Relaxed structures from a DFT study of these cases:
- bis(ethylcyclopentadienyl)ruthenium adsorbed on a full inhibitor layer of ethanol (bound by EtOH → C2H5O* + ½ H2; 5.9 per nm²) on bare Mo(110)
- the reaction Ru(EtCp)2 → C14H17Ru* + H* (by C-H scission; Ru(EtCp)2 = bis(ethylcyclopentadienyl)ruthenium) at a full inhibitor layer of ethanol (bound by EtOH → C2H5O* + ½ H2; 5.9 per nm²) on bare Mo(110)
- the reaction [C2H5O]* + Ru(EtCp)2 → EtCp* + [C2H5O]Ru(EtCp) (Ru(EtCp)2 = bis(ethylcyclopentadienyl)ruthenium) at a full inhibitor layer of ethanol (bound by EtOH → C2H5O* + ½ H2; 5.9 per nm²) on bare Mo(110)
- bis(ethylcyclopentadienyl)ruthenium adsorbed on a full inhibitor layer of ethanol (bound by EtOH → C2H5O* + ½ H2; 5.9 per nm²), less one molecule per cell, on bare Mo(110)
- the reaction Ru(EtCp)2 → C14H17Ru* + H* (by C-H scission; Ru(EtCp)2 = bis(ethylcyclopentadienyl)ruthenium) at a full inhibitor layer of ethanol (bound by EtOH → C2H5O* + ½ H2; 5.9 per nm²), less one molecule per cell, on bare Mo(110)
- the reaction Ru(EtCp)2 → Ru(EtCp)* + EtCp* (Ru(EtCp)2 = bis(ethylcyclopentadienyl)ruthenium) at a full inhibitor layer of ethanol (bound by EtOH → C2H5O* + ½ H2; 5.9 per nm²), less one molecule per cell, on bare Mo(110)
- the reaction [C2H5O]* + Ru(EtCp)2 → EtCp* + [C2H5O]Ru(EtCp) (Ru(EtCp)2 = bis(ethylcyclopentadienyl)ruthenium) at a full inhibitor layer of ethanol (bound by EtOH → C2H5O* + ½ H2; 5.9 per nm²), less one molecule per cell, on bare Mo(110)

They can include metastable forms and reference structures, such as a clean host or a free molecule. Learned potentials proposed many of the starting structures, and made any amorphous part.

A slab (C32H63Mo88O9Ru), relaxed in r2SCAN+rVV10 with the first 44 atoms held:
193
Lattice="12.9631 0 0 -6.1003 11.8623 0 0 0 32.5" pbc="T T F"
Mo 6.482 0 6
Mo 9.15 0.539 6
Mo 11.819 1.078 6
Mo 1.525 1.618 6
Mo 4.194 2.157 6
Mo 6.863 2.696 6
Mo 9.532 3.235 6
Mo -0.762 3.774 6
Mo 1.906 4.314 6
Mo 4.575 4.853 6
Mo 7.244 5.392 6
Mo -3.05 5.931 6
Mo -0.381 6.47 6
Mo 2.288 7.01 6
Mo 4.957 7.549 6
Mo 7.625 8.088 6
Mo -2.669 8.627 6
Mo 0 9.166 6
Mo 2.669 9.706 6
Mo 5.338 10.245 6
Mo -4.957 10.784 6
Mo -2.288 11.323 6
Mo 0 0 8.223
Mo 2.669 0.539 8.223
Mo 5.338 1.078 8.223
Mo 8.007 1.618 8.223
Mo 10.676 2.157 8.223
Mo 0.381 2.696 8.223
Mo 3.05 3.235 8.223
Mo 5.719 3.774 8.223
Mo 8.388 4.314 8.223
Mo -1.906 4.853 8.223
Mo 0.763 5.392 8.223
Mo 3.431 5.931 8.223
Mo 6.1 6.47 8.223
Mo 8.769 7.01 8.223
Mo -1.525 7.549 8.223
Mo 1.144 8.088 8.223
Mo 3.813 8.627 8.223
Mo 6.482 9.166 8.223
Mo -3.813 9.706 8.223
Mo -1.144 10.245 8.223
Mo 1.525 10.784 8.223
Mo 4.194 11.323 8.223
Mo 6.877 2.696 10.415
Mo 9.532 3.209 10.428
Mo -0.762 3.774 10.443
Mo 9.908 5.933 10.436
Mo -2.681 8.61 10.448
Mo 2.669 9.703 10.421
Mo -2.272 11.329 10.449
Mo 6.491 0.016 10.459
Mo 9.159 0.536 10.472
Mo 11.831 1.073 10.452
Mo 1.547 1.628 10.463
Mo 4.189 2.18 10.505
Mo 1.886 4.304 10.474
Mo 4.576 4.86 10.47
Mo 7.247 5.387 10.479
Mo -0.375 6.487 10.455
Mo 2.294 7.002 10.453
Mo 4.955 7.549 10.458
Mo 7.608 8.07 10.509
Mo 0.011 9.159 10.468
Mo 5.317 10.232 10.472
Mo -4.965 10.767 10.459
Mo -1.966 4.927 12.503
Mo 0.063 0.112 12.593
Mo 2.555 0.507 12.645
Mo 5.521 1.003 12.591
Mo 10.679 2.235 12.613
Mo 0.247 2.715 12.638
Mo 8.311 4.409 12.571
Mo 0.799 5.337 12.638
Mo 3.36 5.865 12.562
Mo 1.101 8.102 12.622
Mo 3.811 8.523 12.619
Mo -3.739 9.795 12.585
Mo -1.207 10.223 12.555
Mo 1.619 10.777 12.608
Mo 4.177 11.174 12.587
Mo 8.121 1.679 12.657
Mo 5.631 3.711 12.707
Mo 6.031 6.484 12.713
Mo 8.811 7.12 12.733
Mo -1.552 7.492 12.657
Mo 6.462 9.152 12.72
Mo 3.169 3.169 12.77
H 6.529 2.204 13.673
O -0.089 11.261 14
O 7.704 5.88 14.094
O 8.147 8.754 14.098
O 5.819 10.94 14.062
O 4.225 6.997 14.161
O 2.885 1.683 14.331
O 9.45 1.72 14.35
O 0.541 4.023 14.335
O -0.279 8.142 14.296
C 4.692 3.873 14.774
H 3.619 4.116 14.935
H 5.159 4.853 14.935
H 0.995 1.706 15.142
H -1.236 4.78 15.057
H 9.666 3.567 15.224
H 0.582 6.506 15.188
H 11.273 0.538 15.321
H -1.007 3.047 15.271
C -0.488 4.011 15.317
C -0.12 7.309 15.445
H -2.756 9.912 15.424
C -0.221 11.17 15.425
C 5.7 11.45 15.402
C 2.044 1.793 15.467
C 9.233 2.588 15.454
C 7.629 5.636 15.513
H 9.775 5.743 15.506
H 2.835 6.266 15.507
C 3.576 7.073 15.453
H 3.029 8.021 15.466
C 8.258 9.026 15.502
H 8.151 2.737 15.566
H 7.239 4.625 15.623
H -0.498 10.141 15.648
H 1.898 10.973 15.628
H 6.182 2.614 15.721
H -1.079 6.83 15.677
H -2.735 8.176 15.689
H 7.762 9.981 15.684
H -1.038 11.831 15.726
H 4.564 1.982 15.771
H 3.999 10.222 15.844
H 6.705 11.653 15.787
H 7.393 0.741 15.945
H 2.172 2.799 15.874
C 5.139 2.897 15.876
H 6.883 6.318 15.92
C -3.263 9.094 15.942
H 7.704 8.25 16.04
C 1.081 11.544 16.083
H -3.822 11.612 16.066
C 8.959 5.788 16.234
C 4.959 10.488 16.294
H 1.234 8.691 16.409
H 5.536 9.578 16.444
C 2.337 0.742 16.512
H 5.365 7.674 16.479
C 4.529 6.989 16.618
C 0.036 4.243 16.726
H 0.785 5.037 16.743
C 0.38 8.062 16.664
C 9.788 2.045 16.76
H 10.879 2.02 16.769
H 4.912 5.982 16.764
H 9.035 6.733 16.767
H 9.418 1.036 16.946
H 3.32 0.874 16.965
H 9.104 4.985 16.958
H -3.206 9.262 17.022
H 0.49 3.341 17.138
H -0.396 8.693 17.101
H 1.054 11.325 17.153
H 1.594 0.808 17.314
C 5.024 3.459 17.263
H 4.778 10.944 17.27
H -0.788 4.533 17.385
H 0.695 7.347 17.429
H 4.004 7.28 17.533
H 9.462 2.681 17.588
H 2.823 3.548 17.694
H 7.17 3.816 17.787
C 3.834 3.765 18.004
C 6.129 3.917 18.058
H -1.054 11.592 18.074
C 5.096 0.257 19.015
Ru 5.053 2.423 19.209
C 4.202 4.414 19.225
H 7.298 0.575 19.323
C 5.629 4.511 19.258
H 2.94 0.46 19.591
C 6.285 0.699 19.678
C 3.98 0.639 19.821
H 3.522 4.767 19.987
H 6.222 4.953 20.046
C 5.913 1.347 20.901
C 4.482 1.306 20.982
H 7.744 2.283 21.403
H 3.882 1.724 21.776
C 6.863 1.894 21.922
H 5.864 3.791 22.213
H 7.22 1.066 22.547
C 6.264 2.973 22.815
H 5.448 2.577 23.422
H 7.015 3.376 23.495

A slab (C18H45Mo88O9), relaxed in r2SCAN+rVV10 with the first 44 atoms held:
160
Lattice="12.9631 0 0 -6.1003 11.8623 0 0 0 25" pbc="T T F"
Mo 6.482 0 6
Mo 9.15 0.539 6
Mo 11.819 1.078 6
Mo 1.525 1.618 6
Mo 4.194 2.157 6
Mo 6.863 2.696 6
Mo 9.532 3.235 6
Mo -0.762 3.774 6
Mo 1.906 4.314 6
Mo 4.575 4.853 6
Mo 7.244 5.392 6
Mo -3.05 5.931 6
Mo -0.381 6.47 6
Mo 2.288 7.01 6
Mo 4.957 7.549 6
Mo 7.625 8.088 6
Mo -2.669 8.627 6
Mo 0 9.166 6
Mo 2.669 9.706 6
Mo 5.338 10.245 6
Mo -4.957 10.784 6
Mo -2.288 11.323 6
Mo 0 0 8.223
Mo 2.669 0.539 8.223
Mo 5.338 1.078 8.223
Mo 8.007 1.618 8.223
Mo 10.676 2.157 8.223
Mo 0.381 2.696 8.223
Mo 3.05 3.235 8.223
Mo 5.719 3.774 8.223
Mo 8.388 4.314 8.223
Mo -1.906 4.853 8.223
Mo 0.763 5.392 8.223
Mo 3.431 5.931 8.223
Mo 6.1 6.47 8.223
Mo 8.769 7.01 8.223
Mo -1.525 7.549 8.223
Mo 1.144 8.088 8.223
Mo 3.813 8.627 8.223
Mo 6.482 9.166 8.223
Mo -3.813 9.706 8.223
Mo -1.144 10.245 8.223
Mo 1.525 10.784 8.223
Mo 4.194 11.323 8.223
Mo 1.533 1.614 10.443
Mo 6.856 2.695 10.444
Mo 9.529 3.205 10.447
Mo -0.759 3.774 10.443
Mo -3.044 5.934 10.444
Mo -2.677 8.608 10.444
Mo 2.658 9.707 10.415
Mo 6.501 0.028 10.476
Mo 9.155 0.546 10.486
Mo 11.823 1.072 10.465
Mo 4.192 2.181 10.46
Mo 1.891 4.318 10.472
Mo 4.581 4.875 10.451
Mo 7.272 5.401 10.458
Mo -0.374 6.49 10.465
Mo 2.286 7.006 10.463
Mo 4.954 7.551 10.463
Mo 7.612 8.067 10.509
Mo 0.007 9.161 10.475
Mo 5.314 10.237 10.469
Mo -4.979 10.759 10.454
Mo -2.256 11.342 10.462
Mo -1.942 4.9 12.526
Mo -1.204 10.217 12.542
Mo 0.067 0.112 12.61
Mo 2.589 0.493 12.577
Mo 10.686 2.257 12.626
Mo 3.18 3.213 12.609
Mo 5.738 3.723 12.553
Mo 8.305 4.42 12.585
Mo 3.402 5.824 12.608
Mo 1.135 8.096 12.625
Mo 3.801 8.526 12.614
Mo -3.733 9.787 12.575
Mo 1.59 10.821 12.597
Mo 4.173 11.149 12.588
Mo 5.461 1.117 12.737
Mo 8.057 1.712 12.706
Mo 0.288 2.667 12.653
Mo 0.811 5.294 12.66
Mo 6.034 6.452 12.716
Mo 8.831 7.117 12.737
Mo -1.532 7.485 12.672
Mo 6.491 9.183 12.71
O -0.08 11.282 14.015
O 3.59 1.572 14.073
O 7.684 5.918 14.11
O 4.369 7.008 14.106
O 8.164 8.766 14.101
O 5.815 10.944 14.08
O 9.423 1.751 14.344
O 0.802 3.849 14.34
O -0.217 8.011 14.318
H 9.672 3.603 15.192
H 0.69 6.363 15.156
H 11.197 0.497 15.35
C 3.206 1.406 15.443
C 9.229 2.633 15.446
H -0.945 4.307 15.351
C -0.046 7.135 15.429
H -2.684 9.898 15.402
C -0.106 11.055 15.432
C 5.686 11.445 15.42
H 2.174 1.762 15.536
H -0.396 2.636 15.482
C -0.049 3.678 15.471
C 7.504 5.693 15.516
C 4.103 7.107 15.509
C -4.671 9.102 15.49
H 8.149 2.794 15.571
H 7.057 4.697 15.608
H 3.068 5.233 15.608
H -0.992 6.616 15.631
H 3.214 7.738 15.622
H -0.174 9.978 15.564
H -5.109 10.094 15.621
H 2.027 11.19 15.63
H 3.201 0.332 15.665
H 9.648 5.596 15.666
H -2.734 8.169 15.712
H -1.01 11.515 15.835
H 6.684 11.717 15.789
H 6.766 6.42 15.874
C -3.228 9.115 15.936
H 4.066 10.122 15.892
H 7.274 0.838 15.955
H 4.784 5.14 16.021
H 4.948 7.627 15.971
C 3.886 5.75 16.121
H 7.697 8.384 16.063
C 1.128 11.618 16.085
H 5.173 1.86 16.201
H 4.061 3.229 16.17
C 8.792 5.794 16.317
C 5.016 10.442 16.327
C 4.135 2.161 16.362
H 1.302 8.479 16.451
H 5.643 9.562 16.475
C 9.815 2.107 16.743
H 10.905 2.078 16.715
C 0.419 7.872 16.67
C 0.663 3.992 16.772
H 1.011 5.023 16.798
H 8.929 6.78 16.755
H 1.529 3.343 16.912
H 9.445 1.105 16.962
H -3.175 9.308 17.012
H 8.797 5.062 17.126
H -0.361 8.527 17.064
H 3.638 5.844 17.182
H 1.128 11.39 17.155
H 4.822 10.894 17.303
H 3.872 1.972 17.407
H 0.679 7.155 17.453
H 9.521 2.764 17.566
H -0.021 3.838 17.611

A slab (C32H63Mo88O9Ru), relaxed in r2SCAN+rVV10 with the first 44 atoms held:
193
Lattice="12.9631 0 0 -6.1003 11.8623 0 0 0 32.5" pbc="T T F"
Mo 6.482 0 6
Mo 9.15 0.539 6
Mo 11.819 1.078 6
Mo 1.525 1.618 6
Mo 4.194 2.157 6
Mo 6.863 2.696 6
Mo 9.532 3.235 6
Mo -0.762 3.774 6
Mo 1.906 4.314 6
Mo 4.575 4.853 6
Mo 7.244 5.392 6
Mo -3.05 5.931 6
Mo -0.381 6.47 6
Mo 2.288 7.01 6
Mo 4.957 7.549 6
Mo 7.625 8.088 6
Mo -2.669 8.627 6
Mo 0 9.166 6
Mo 2.669 9.706 6
Mo 5.338 10.245 6
Mo -4.957 10.784 6
Mo -2.288 11.323 6
Mo 0 0 8.223
Mo 2.669 0.539 8.223
Mo 5.338 1.078 8.223
Mo 8.007 1.618 8.223
Mo 10.676 2.157 8.223
Mo 0.381 2.696 8.223
Mo 3.05 3.235 8.223
Mo 5.719 3.774 8.223
Mo 8.388 4.314 8.223
Mo -1.906 4.853 8.223
Mo 0.763 5.392 8.223
Mo 3.431 5.931 8.223
Mo 6.1 6.47 8.223
Mo 8.769 7.01 8.223
Mo -1.525 7.549 8.223
Mo 1.144 8.088 8.223
Mo 3.813 8.627 8.223
Mo 6.482 9.166 8.223
Mo -3.813 9.706 8.223
Mo -1.144 10.245 8.223
Mo 1.525 10.784 8.223
Mo 4.194 11.323 8.223
Mo 11.844 1.063 10.438
Mo 1.546 1.614 10.428
Mo 6.875 2.686 10.446
Mo 4.573 4.845 10.442
Mo 9.898 5.925 10.417
Mo 2.27 7.02 10.413
Mo -2.698 8.607 10.447
Mo 2.653 9.711 10.428
Mo 6.5 0.016 10.461
Mo 9.165 0.549 10.461
Mo 4.218 2.185 10.483
Mo 9.553 3.248 10.473
Mo -0.742 3.771 10.452
Mo 1.908 4.333 10.492
Mo 7.237 5.387 10.481
Mo -0.398 6.461 10.482
Mo 4.952 7.548 10.481
Mo 7.61 8.075 10.495
Mo -0.012 9.172 10.462
Mo 5.327 10.229 10.49
Mo -4.968 10.758 10.454
Mo -2.273 11.34 10.465
Mo 8.415 4.38 12.545
Mo -1.197 10.211 12.531
Mo 0.035 0.069 12.575
Mo 2.576 0.466 12.581
Mo 8.036 1.649 12.644
Mo 10.626 2.177 12.577
Mo 0.292 2.694 12.577
Mo 0.786 5.356 12.647
Mo 3.31 5.905 12.648
Mo -1.512 7.53 12.596
Mo 1.171 8.099 12.613
Mo 3.717 8.555 12.611
Mo -3.773 9.732 12.595
Mo 1.608 10.871 12.598
Mo 4.168 11.253 12.593
Mo 5.437 1.108 12.708
Mo 3.182 3.135 12.687
Mo 5.795 3.781 12.739
Mo -1.915 4.947 12.726
Mo 5.897 6.481 12.669
Mo 8.78 7.053 12.665
Mo 6.467 9.215 12.769
O -0.077 11.266 13.99
O 3.59 1.478 14.112
O -0.32 4.192 14.146
O 5.262 8.097 14.085
O 9.444 5.327 14.2
O -0.291 8.199 14.231
O 8.39 8.601 14.222
O 5.912 10.91 14.18
O 9.393 2.113 14.3
H 6.976 3.784 14.286
Ru 4.151 4.824 14.521
C 6.148 3.932 15.075
H 9.229 0.251 15.163
H -0.084 0.63 15.173
H 0.445 6.543 15.22
H -1.305 6.691 15.214
H -2.961 9.464 15.19
H 10.799 1.023 15.291
C -0.373 7.264 15.32
H 2.99 8.73 15.335
H -5.34 10.958 15.286
C 6.635 11.412 15.333
C 9.727 1.211 15.354
H 2.196 2.239 15.373
H -1.203 2.823 15.376
C -0.349 3.507 15.423
H 6.514 6.109 15.434
H -3.125 7.73 15.372
C -3.689 8.662 15.369
C -0.352 11.109 15.394
C 3.126 1.681 15.467
H 0.55 2.885 15.477
H 2.093 4.323 15.489
C 9.354 4.722 15.516
C 5.048 8.196 15.51
H 4.059 10.121 15.488
H -0.912 10.181 15.511
H 8.461 4.103 15.552
H 10.201 4.051 15.598
H -3.378 11.432 15.609
H 5.113 0.079 15.679
H 6.098 1.822 15.802
C 6.181 5.165 15.844
H 2.399 6.923 15.812
C 3.892 9.103 15.831
H 1.601 10.344 15.843
H 3.854 2.328 15.95
H 4.826 7.195 15.878
H 5.987 8.538 15.945
C 6.09 2.874 16.047
H 7.481 0.203 16.214
C 0.901 11.091 16.221
C 2.867 0.42 16.277
C 2.714 4.764 16.269
C 2.65 6.175 16.544
H 8.435 6.32 16.615
C 9.37 1.739 16.733
H 8.361 2.153 16.743
C -0.428 4.363 16.664
H -1.316 4.985 16.68
C 9.312 5.686 16.671
C -0.313 7.924 16.677
C -4.368 8.87 16.702
C 6.034 11.202 16.712
H 0.456 4.98 16.801
H -2.76 6.309 16.759
H 7.761 8.184 16.849
H 0.608 8.496 16.784
H -1.166 8.585 16.848
H -4.725 9.887 16.835
H 5.029 11.596 16.809
H 1.958 0.552 16.868
H 3.714 9.105 16.91
H 3.673 0.183 16.972
H 6.024 10.16 17.021
H 10.061 2.517 17.065
C 6.079 4.839 17.194
C 6.034 3.422 17.319
H 0.654 10.842 17.257
H 6.666 11.747 17.42
H 9.41 0.927 17.464
H -0.481 3.683 17.521
C 2.939 4.12 17.534
H -0.308 7.156 17.452
H -3.64 8.67 17.493
H 9.221 5.095 17.587
H 2.992 3.054 17.704
C 2.91 6.367 17.889
H 6.037 5.543 18.015
H 6.055 1.578 18.364
H 2.968 7.318 18.407
C 3.076 5.094 18.511
C 5.959 2.646 18.594
H 4.97 2.776 19.048
H 8.029 2.891 19.206
C 7.027 3.051 19.61
H 6.94 4.109 19.866
C 3.363 4.888 19.967
H 2.934 2.757 20.075
H 4.445 4.778 20.126
H 6.934 2.475 20.532
H 1.566 3.79 20.474
H 3.078 5.793 20.513
C 2.648 3.684 20.576
H 2.886 3.574 21.636

A slab (C30H58Mo88O8Ru), relaxed in r2SCAN+rVV10 with the first 44 atoms held:
185
Lattice="12.9631 0 0 -6.1003 11.8623 0 0 0 30" pbc="T T F"
Mo 6.482 0 6
Mo 9.15 0.539 6
Mo 11.819 1.078 6
Mo 1.525 1.618 6
Mo 4.194 2.157 6
Mo 6.863 2.696 6
Mo 9.532 3.235 6
Mo -0.762 3.774 6
Mo 1.906 4.314 6
Mo 4.575 4.853 6
Mo 7.244 5.392 6
Mo -3.05 5.931 6
Mo -0.381 6.47 6
Mo 2.288 7.01 6
Mo 4.957 7.549 6
Mo 7.625 8.088 6
Mo -2.669 8.627 6
Mo 0 9.166 6
Mo 2.669 9.706 6
Mo 5.338 10.245 6
Mo -4.957 10.784 6
Mo -2.288 11.323 6
Mo 0 0 8.223
Mo 2.669 0.539 8.223
Mo 5.338 1.078 8.223
Mo 8.007 1.618 8.223
Mo 10.676 2.157 8.223
Mo 0.381 2.696 8.223
Mo 3.05 3.235 8.223
Mo 5.719 3.774 8.223
Mo 8.388 4.314 8.223
Mo -1.906 4.853 8.223
Mo 0.763 5.392 8.223
Mo 3.431 5.931 8.223
Mo 6.1 6.47 8.223
Mo 8.769 7.01 8.223
Mo -1.525 7.549 8.223
Mo 1.144 8.088 8.223
Mo 3.813 8.627 8.223
Mo 6.482 9.166 8.223
Mo -3.813 9.706 8.223
Mo -1.144 10.245 8.223
Mo 1.525 10.784 8.223
Mo 4.194 11.323 8.223
Mo 9.15 0.526 10.444
Mo 1.534 1.595 10.45
Mo 4.183 2.17 10.449
Mo 6.86 2.692 10.449
Mo 9.543 3.21 10.43
Mo 9.901 5.925 10.448
Mo -2.689 8.618 10.434
Mo 2.687 9.724 10.423
Mo 6.495 0 10.457
Mo 11.82 1.053 10.467
Mo -0.751 3.781 10.459
Mo 1.896 4.313 10.455
Mo 4.57 4.874 10.452
Mo 7.268 5.394 10.455
Mo -0.386 6.462 10.481
Mo 2.281 7.008 10.477
Mo 4.941 7.543 10.452
Mo 7.608 8.071 10.51
Mo 0.009 9.168 10.471
Mo 5.332 10.253 10.465
Mo -4.965 10.777 10.457
Mo -2.262 11.344 10.474
Mo 10.563 2.146 12.534
Mo 5.738 3.729 12.543
Mo 2.564 0.49 12.625
Mo 8.004 1.712 12.58
Mo 0.293 2.702 12.615
Mo 3.107 3.245 12.611
Mo -1.971 4.77 12.605
Mo 3.397 5.824 12.623
Mo -1.562 7.498 12.619
Mo 1.199 8.138 12.57
Mo 3.865 8.586 12.623
Mo 6.536 9.123 12.565
Mo -3.733 9.797 12.602
Mo -1.199 10.199 12.574
Mo 1.567 10.84 12.616
Mo -0.007 0.131 12.693
Mo 5.377 1.143 12.727
Mo 8.368 4.38 12.662
Mo 0.791 5.44 12.721
Mo 6.074 6.369 12.711
Mo 8.872 7.058 12.742
Mo 4.171 11.2 12.676
O -0.079 11.296 14.033
O 3.654 1.607 14.079
O -0.378 4.251 14.052
O 7.719 5.865 14.133
O 4.43 6.985 14.091
O 0.018 7.169 14.093
O 8.115 8.749 14.065
O 5.565 11.386 14.306
H 10.969 1.268 15.155
H -0.729 8.643 15.288
C -0.308 7.64 15.41
C 0.111 11.134 15.446
C 11.365 0.285 15.468
C 3.583 1.62 15.506
C -0.513 4.152 15.474
C 7.684 5.624 15.549
C 4.218 6.858 15.503
C 8.006 9.089 15.456
H 7.207 9.831 15.53
H -3.386 10.552 15.496
H 7.961 0.5 15.637
H 3.189 6.516 15.646
H 0.692 10.22 15.594
H 0.428 0.906 15.731
H 6.442 1.387 15.749
H -1.207 3.327 15.671
H 3.564 3.765 15.677
H 7.263 4.622 15.694
H 9.713 4.975 15.726
H 3.833 8.958 15.739
H 2.535 1.474 15.789
H 1.249 2.982 15.778
H 5.17 3.055 15.785
H -0.979 5.073 15.835
H -1.106 7.005 15.808
H 4.143 0.762 15.886
H 1.517 4.719 15.863
H 4.883 6.073 15.876
H 1.693 8.243 15.883
H -2.858 8.918 15.922
H -0.872 10.989 15.91
C 6.939 0.455 16.026
H 6.994 6.349 15.994
H 9.49 6.713 15.964
H 7.699 8.191 15.997
C -3.671 9.638 16.026
H 4.461 11.64 16.018
C 4.124 2.914 16.071
C 0.822 3.92 16.13
H 5.491 8.493 16.109
C 9.056 5.73 16.162
C 4.451 8.179 16.199
C 12.585 0.484 16.34
C 0.878 7.677 16.341
H 9.414 2.38 16.368
H 1.236 6.676 16.581
H 6.838 11.405 16.765
H 6.988 0.386 17.115
H -3.81 9.866 17.087
H 12.356 1.164 17.163
H 4.047 2.907 17.163
H 0.717 3.881 17.218
H 9.001 5.566 17.24
H 4.196 8.105 17.26
H 0.594 8.171 17.275
C 9.31 2.685 17.401
H 2.775 10.733 17.565
H 7.094 2.697 17.679
C 8.076 2.866 18.094
H -1.541 3.005 18.084
C 10.365 3.023 18.302
C 2.984 11.083 18.566
H 5.218 11.187 18.603
Ru 9.251 1.332 19.113
C 4.278 11.322 19.115
H 5.52 3.487 19.309
C 8.353 3.308 19.427
C 9.777 3.4 19.549
H 0.946 11.305 19.472
C 2.019 11.391 19.573
H 6.025 2.003 20.118
C 5.963 3.089 20.224
H 10.313 3.712 20.434
C 7.345 3.684 20.468
H 7.264 4.778 20.502
C 4.109 11.774 20.46
C 2.707 11.819 20.754
H 5.286 3.319 21.047
H 11.006 0.179 21.137
H 7.715 3.38 21.452
H 7.228 0.821 21.874
C 8.173 0.303 22.065
H 9.389 2.052 22.451
H 1.808 11.237 22.586
C 9.057 1.152 22.971
H 9.946 0.602 23.283
H 8.52 1.45 23.872

A slab (C30H58Mo88O8Ru), relaxed in r2SCAN+rVV10 with the first 44 atoms held:
185
Lattice="12.9631 0 0 -6.1003 11.8623 0 0 0 30" pbc="T T F"
Mo 6.482 0 6
Mo 9.15 0.539 6
Mo 11.819 1.078 6
Mo 1.525 1.618 6
Mo 4.194 2.157 6
Mo 6.863 2.696 6
Mo 9.532 3.235 6
Mo -0.762 3.774 6
Mo 1.906 4.314 6
Mo 4.575 4.853 6
Mo 7.244 5.392 6
Mo -3.05 5.931 6
Mo -0.381 6.47 6
Mo 2.288 7.01 6
Mo 4.957 7.549 6
Mo 7.625 8.088 6
Mo -2.669 8.627 6
Mo 0 9.166 6
Mo 2.669 9.706 6
Mo 5.338 10.245 6
Mo -4.957 10.784 6
Mo -2.288 11.323 6
Mo 0 0 8.223
Mo 2.669 0.539 8.223
Mo 5.338 1.078 8.223
Mo 8.007 1.618 8.223
Mo 10.676 2.157 8.223
Mo 0.381 2.696 8.223
Mo 3.05 3.235 8.223
Mo 5.719 3.774 8.223
Mo 8.388 4.314 8.223
Mo -1.906 4.853 8.223
Mo 0.763 5.392 8.223
Mo 3.431 5.931 8.223
Mo 6.1 6.47 8.223
Mo 8.769 7.01 8.223
Mo -1.525 7.549 8.223
Mo 1.144 8.088 8.223
Mo 3.813 8.627 8.223
Mo 6.482 9.166 8.223
Mo -3.813 9.706 8.223
Mo -1.144 10.245 8.223
Mo 1.525 10.784 8.223
Mo 4.194 11.323 8.223
Mo 1.538 1.596 10.441
Mo 4.19 2.171 10.447
Mo 6.863 2.694 10.444
Mo 9.54 3.228 10.415
Mo 1.898 4.312 10.435
Mo 4.572 4.877 10.449
Mo -2.69 8.623 10.427
Mo 2.683 9.714 10.416
Mo -4.961 10.769 10.435
Mo 6.491 0.001 10.46
Mo 9.165 0.54 10.467
Mo 11.824 1.068 10.476
Mo -0.762 3.773 10.466
Mo 7.272 5.4 10.452
Mo 9.908 5.924 10.46
Mo -0.389 6.468 10.485
Mo 2.279 7.013 10.481
Mo 4.946 7.553 10.462
Mo 7.615 8.07 10.495
Mo 0.007 9.169 10.475
Mo 5.33 10.25 10.458
Mo -2.265 11.342 10.48
Mo 5.741 3.723 12.532
Mo -0.003 0.091 12.647
Mo 2.542 0.503 12.608
Mo 8.018 1.726 12.557
Mo 0.362 2.802 12.579
Mo 3.114 3.246 12.614
Mo 8.389 4.348 12.646
Mo -1.952 4.702 12.611
Mo 3.397 5.822 12.608
Mo -1.558 7.521 12.619
Mo 1.194 8.157 12.567
Mo 3.889 8.626 12.647
Mo 6.537 9.17 12.596
Mo -3.757 9.775 12.601
Mo -1.221 10.198 12.588
Mo 1.531 10.837 12.631
Mo 4.104 11.215 12.622
Mo 5.362 1.152 12.749
Mo 10.63 2.105 12.682
Mo 0.804 5.441 12.732
Mo 6.077 6.397 12.696
Mo 8.84 7.07 12.707
O -0.11 11.33 14.049
O 11.293 0.47 14.087
O 3.564 1.621 14.097
O -0.308 4.262 14.108
O 7.745 5.869 14.109
O 4.449 6.925 14.09
O 0.03 7.139 14.059
O 8.106 8.765 14.118
C -0.208 7.55 15.415
H -0.726 8.513 15.364
C 11.138 0.126 15.473
H 2.126 1.446 15.539
C 3.205 1.627 15.484
C -0.18 4.191 15.532
C 7.877 5.804 15.534
C 4.346 6.607 15.483
C 8.146 9.174 15.491
H -2.765 9.786 15.514
H -5.209 10.195 15.531
H 4.947 10.895 15.523
C -0.005 11.281 15.479
H 7.731 0.809 15.596
H 8.303 3.698 15.613
H 3.027 3.762 15.624
H 6.139 1.556 15.73
H 5.077 5.823 15.705
H 3.353 6.181 15.652
H 1.761 8.339 15.664
H 0.593 10.4 15.734
H 0.284 0.255 15.841
H 10.198 0.564 15.827
H 10.877 3.232 15.803
H 0.439 3.318 15.766
H 6.595 4.091 15.769
H 8.896 6.117 15.785
H -2.136 4.985 15.924
H 0.367 5.073 15.874
H -0.895 6.829 15.87
H -1.011 11.135 15.888
C 6.727 0.681 16.016
H 3.712 0.791 15.978
H 7.18 6.526 15.971
H -3.015 8.107 16.001
H 3.845 8.613 16.047
C 3.549 2.947 16.136
H 4.62 3.149 16.079
C 7.6 4.414 16.051
H 7.473 8.527 16.059
C -3.426 9.116 16.071
C -1.541 4.104 16.177
C 1.068 7.686 16.203
H 5.56 8.246 16.174
C 12.314 0.598 16.295
C 4.56 7.837 16.325
H -0.616 1.684 16.356
H 1.556 6.723 16.356
H 2.651 10.661 16.801
H 6.811 0.636 17.105
H 7.692 4.394 17.14
H -3.451 9.42 17.122
H 3.248 2.935 17.188
H 0.863 8.127 17.182
H 12.242 0.2 17.311
H -1.456 4.033 17.265
H 9.242 2.34 17.36
H 4.426 7.608 17.386
C 2.764 10.484 17.86
H 4.972 10.246 18.08
C 9.267 2.171 18.425
C 3.998 10.267 18.543
H 0.658 10.525 18.626
C 1.714 10.411 18.825
H 11.452 1.93 18.854
H 7.105 2.263 19.004
C 10.435 1.951 19.216
Ru 9.147 0.195 19.341
C 8.136 2.125 19.295
H 6.548 9.877 19.833
C 3.725 10.062 19.933
C 2.305 10.151 20.099
C 10.022 1.773 20.572
C 8.594 1.876 20.63
H 6.062 11.384 20.611
C 6.11 10.301 20.739
C 4.721 9.734 21.001
H 1.773 10.027 21.031
H 4.787 8.643 21.099
H 10.676 1.595 21.411
H 6.749 1.444 21.571
H 6.786 10.077 21.566
C 7.733 1.831 21.853
H 4.342 10.103 21.959
H 7.567 2.858 22.203
H 2.412 11.844 22.656
C 8.312 1.001 22.991
H 9.251 1.423 23.353
H 7.622 0.96 23.834
